Relaxed structures: Pmmm KAuO2(010) on Pm-3m BaSnO3(100)

2 cells of KAuO2(010) on 2 of BaSnO3(100), with [100] along [011]; the film is strained by +0.4% and −3.6% in the plane and +1.0% along its normal. The learned potential PET-MAD placed the film on the substrate, for up to three pairs of terminations. DFT then relaxed up to 6 Å on each side of the interface, with the rest of the substrate held and the rest of the film rigid, and the same atoms of each slab alone.

The interface (14 Au, 10 Ba, 14 K, 58 O and 10 Sn atoms), relaxed in r2SCAN+rVV10:
106
Lattice="4.1233 4.1233 0 -4.1233 4.1233 0 0 0 60.48" pbc="T T F"
O 2.059 2.06 7.78
O 2.059 6.183 7.78
Ba -4.122 4.122 7.904
Ba 0.001 4.122 7.904
O 0 2.06 9.84
O -2.061 4.122 9.84
O 2.062 4.122 9.84
Sn -2.063 6.183 9.819
O 0 6.183 9.84
Sn 2.061 6.183 9.819
O -2.063 2.062 11.89
O 2.061 2.062 11.89
Ba -0.003 4.12 11.919
Ba 4.121 4.12 11.919
Sn -2.062 2.062 13.953
O 0 2.062 13.953
Sn 2.062 2.062 13.953
O -2.062 4.123 13.953
O 2.062 4.123 13.953
O 0 6.185 13.953
Ba 0 0 16.015
O -2.062 2.062 16.015
O 2.062 2.062 16.015
Ba 0 4.123 16.015
Sn -2.062 2.062 18.076
O 0 2.062 18.076
Sn 2.062 2.062 18.076
O -2.062 4.123 18.076
O 2.062 4.123 18.076
O 0 6.185 18.076
Ba 0 0 20.138
O -2.062 2.062 20.138
O 2.062 2.062 20.138
Ba 0 4.123 20.138
Sn -2.062 2.062 22.199
O -0.001 2.062 22.205
Sn 2.061 2.062 22.194
O -2.061 4.123 22.205
O 2.061 4.124 22.206
O 0 6.184 22.206
Ba 0 0 24.271
O -2.061 2.063 24.27
O 2.06 2.061 24.258
Ba 0 4.123 24.311
O 0.002 2.031 26.314
Sn -2.062 2.062 26.306
Sn 2.061 2.061 26.283
O -2.093 4.126 26.315
O 2.091 4.121 26.31
O -0.003 6.216 26.311
K 4.118 4.12 28.252
O -0.091 2.125 29.832
O -2.001 4.035 29.833
Au -0.014 4.112 29.808
O 1.973 4.188 29.817
O 0.062 6.099 29.818
Au 2.047 6.173 29.791
K 2.048 2.052 31.462
K 4.108 4.113 31.618
Au -0.016 4.113 33.348
O 1.98 4.177 33.348
O 0.048 6.109 33.348
Au 2.046 6.174 33.349
O -0.081 2.116 33.352
O -2.012 4.048 33.352
K 2.046 2.052 35.114
K 4.108 4.113 35.114
O -0.081 2.12 36.891
O -2.016 4.044 36.891
Au -0.018 4.113 36.89
O 1.981 4.182 36.891
O 0.045 6.105 36.891
Au 2.043 6.174 36.89
K 2.046 2.052 38.669
K 4.108 4.113 38.669
O -0.081 2.12 40.446
O -2.016 4.044 40.446
Au -0.018 4.113 40.445
O 1.981 4.182 40.446
O 0.045 6.105 40.446
Au 2.043 6.174 40.445
K 2.046 2.052 42.224
K 4.108 4.113 42.224
O -0.081 2.12 44.002
O -2.016 4.044 44.001
Au -0.018 4.113 44
O 1.981 4.182 44.002
O 0.045 6.105 44.001
Au 2.043 6.174 44
K 2.046 2.052 45.779
K 4.108 4.113 45.779
O -0.086 2.112 47.546
O -2.02 4.046 47.545
Au -0.022 4.111 47.544
O 1.976 4.175 47.547
O 0.042 6.109 47.546
Au 2.039 6.173 47.538
K 2.042 2.048 49.267
K 4.103 4.109 49.425
O -0.088 2.118 51.091
O -2.017 4.043 51.095
Au -0.024 4.109 51.051
O 1.968 4.171 51.103
O 0.041 6.101 51.103
Au 2.038 6.169 51.11
K 2.037 2.043 52.659

The strained slab of Pmmm KAuO2(010) alone (14 Au, 14 K and 28 O atoms), relaxed in r2SCAN+rVV10:
56
Lattice="4.1233 4.1233 0 -4.1233 4.1233 0 0 0 38.4" pbc="T T F"
K 4.101 4.109 7.037
O -0.093 2.118 8.541
O -2.014 4.038 8.54
Au -0.021 4.111 8.535
O 1.973 4.184 8.545
O 0.052 6.105 8.545
Au 2.041 6.173 8.579
K 2.042 2.05 10.221
K 4.104 4.112 10.395
O -0.081 2.117 12.094
O -2.014 4.05 12.094
Au -0.018 4.114 12.093
O 1.979 4.177 12.096
O 0.045 6.11 12.096
Au 2.044 6.175 12.098
K 2.047 2.054 13.869
K 4.109 4.116 13.869
O -0.08 2.123 15.646
O -2.015 4.046 15.646
Au -0.017 4.115 15.645
O 1.982 4.184 15.646
O 0.047 6.108 15.646
Au 2.045 6.177 15.645
K 2.047 2.054 17.424
K 4.109 4.116 17.424
O -0.08 2.123 19.201
O -2.015 4.046 19.201
Au -0.017 4.115 19.2
O 1.982 4.184 19.201
O 0.047 6.108 19.201
Au 2.045 6.177 19.2
K 2.047 2.054 20.979
K 4.109 4.116 20.979
O -0.08 2.123 22.756
O -2.015 4.046 22.756
Au -0.017 4.115 22.755
O 1.982 4.184 22.756
O 0.047 6.108 22.756
Au 2.045 6.177 22.755
K 2.047 2.054 24.534
K 4.109 4.116 24.534
O -0.085 2.115 26.301
O -2.018 4.048 26.3
Au -0.021 4.114 26.298
O 1.978 4.178 26.302
O 0.043 6.112 26.301
Au 2.041 6.175 26.293
K 2.043 2.05 28.021
K 4.104 4.111 28.18
O -0.086 2.12 29.846
O -2.015 4.046 29.85
Au -0.023 4.111 29.806
O 1.97 4.174 29.858
O 0.042 6.103 29.858
Au 2.04 6.171 29.865
K 2.038 2.045 31.414

The interface (14 Au, 10 Ba, 14 K, 58 O and 10 Sn atoms), relaxed in r2SCAN+rVV10:
106
Lattice="4.1233 4.1233 0 -4.1233 4.1233 0 0 0 60.48" pbc="T T F"
O -0.001 2.059 7.66
Sn 2.06 2.06 7.679
O -2.059 4.122 7.66
O 2.064 4.122 7.66
O -0.001 6.182 7.66
Sn 2.06 6.184 7.679
Ba -0.002 4.12 9.652
O -2.062 6.184 9.705
O 2.062 6.184 9.705
Ba -0.002 8.243 9.652
O 0.001 2.061 11.761
O -2.059 4.122 11.762
O 2.064 4.122 11.762
Sn -2.061 6.183 11.767
O 0.001 6.184 11.761
Sn 2.062 6.183 11.767
Ba 0 0 13.822
O -2.062 2.062 13.822
O 2.062 2.062 13.822
Ba 0 4.123 13.822
Sn -2.062 2.062 15.883
O 0 2.062 15.883
Sn 2.062 2.062 15.883
O -2.062 4.123 15.883
O 2.062 4.123 15.883
O 0 6.185 15.883
Ba 0 0 17.945
O -2.062 2.062 17.945
O 2.062 2.062 17.945
Ba 0 4.123 17.945
Sn -2.062 2.062 20.007
O 0 2.062 20.007
Sn 2.062 2.062 20.007
O -2.062 4.123 20.007
O 2.062 4.123 20.007
O 0 6.185 20.007
Ba -0.003 4.124 22.044
Ba 4.119 4.121 22.044
O 2.059 2.064 22.059
O 2.057 6.181 22.069
O -0.005 2.062 24.116
Sn 2.045 2.058 24.123
O -2.074 4.125 24.111
O 2.056 4.118 24.123
O -0.012 6.181 24.118
Sn 2.059 6.185 24.143
Ba -0.023 4.157 26.062
Ba -0.038 8.198 26.068
O -2.068 2.07 26.167
O -2.054 6.177 26.158
K 1.548 2.005 28.577
O 1.516 4.219 29.824
O -0.39 6.129 29.858
Au -0.467 4.142 29.986
Au 1.595 6.202 29.955
O -0.546 2.156 30.083
O -2.453 4.06 30.103
K 3.602 4.101 31.616
K 1.545 2.048 31.829
O -0.58 2.121 33.538
O -2.512 4.053 33.546
Au -0.515 4.119 33.513
O 1.484 4.185 33.479
O -0.448 6.117 33.487
Au 1.548 6.181 33.509
K 1.546 2.059 35.282
K 3.608 4.121 35.282
O -0.581 2.128 37.059
O -2.516 4.051 37.059
Au -0.518 4.12 37.058
O 1.481 4.189 37.059
O -0.454 6.113 37.059
Au 1.544 6.182 37.058
K 1.546 2.059 38.837
K 3.608 4.121 38.837
O -0.581 2.128 40.614
O -2.516 4.051 40.614
Au -0.518 4.12 40.613
O 1.481 4.189 40.614
O -0.454 6.113 40.614
Au 1.544 6.182 40.613
K 1.546 2.059 42.392
K 3.608 4.121 42.392
O -0.581 2.128 44.169
O -2.516 4.051 44.169
Au -0.518 4.12 44.168
O 1.481 4.189 44.169
O -0.454 6.113 44.169
Au 1.544 6.182 44.168
K 1.546 2.059 45.947
K 3.608 4.121 45.947
O -0.585 2.121 47.715
O -2.52 4.055 47.714
Au -0.522 4.119 47.706
O 1.476 4.181 47.714
O -0.458 6.115 47.713
Au 1.539 6.18 47.712
K 3.604 4.117 49.434
K 1.541 2.055 49.593
Au 1.538 6.178 51.219
O -0.593 2.117 51.271
O -2.521 4.047 51.271
Au -0.523 4.115 51.278
O 1.474 4.187 51.259
O -0.455 6.113 51.263
K 3.599 4.112 52.827
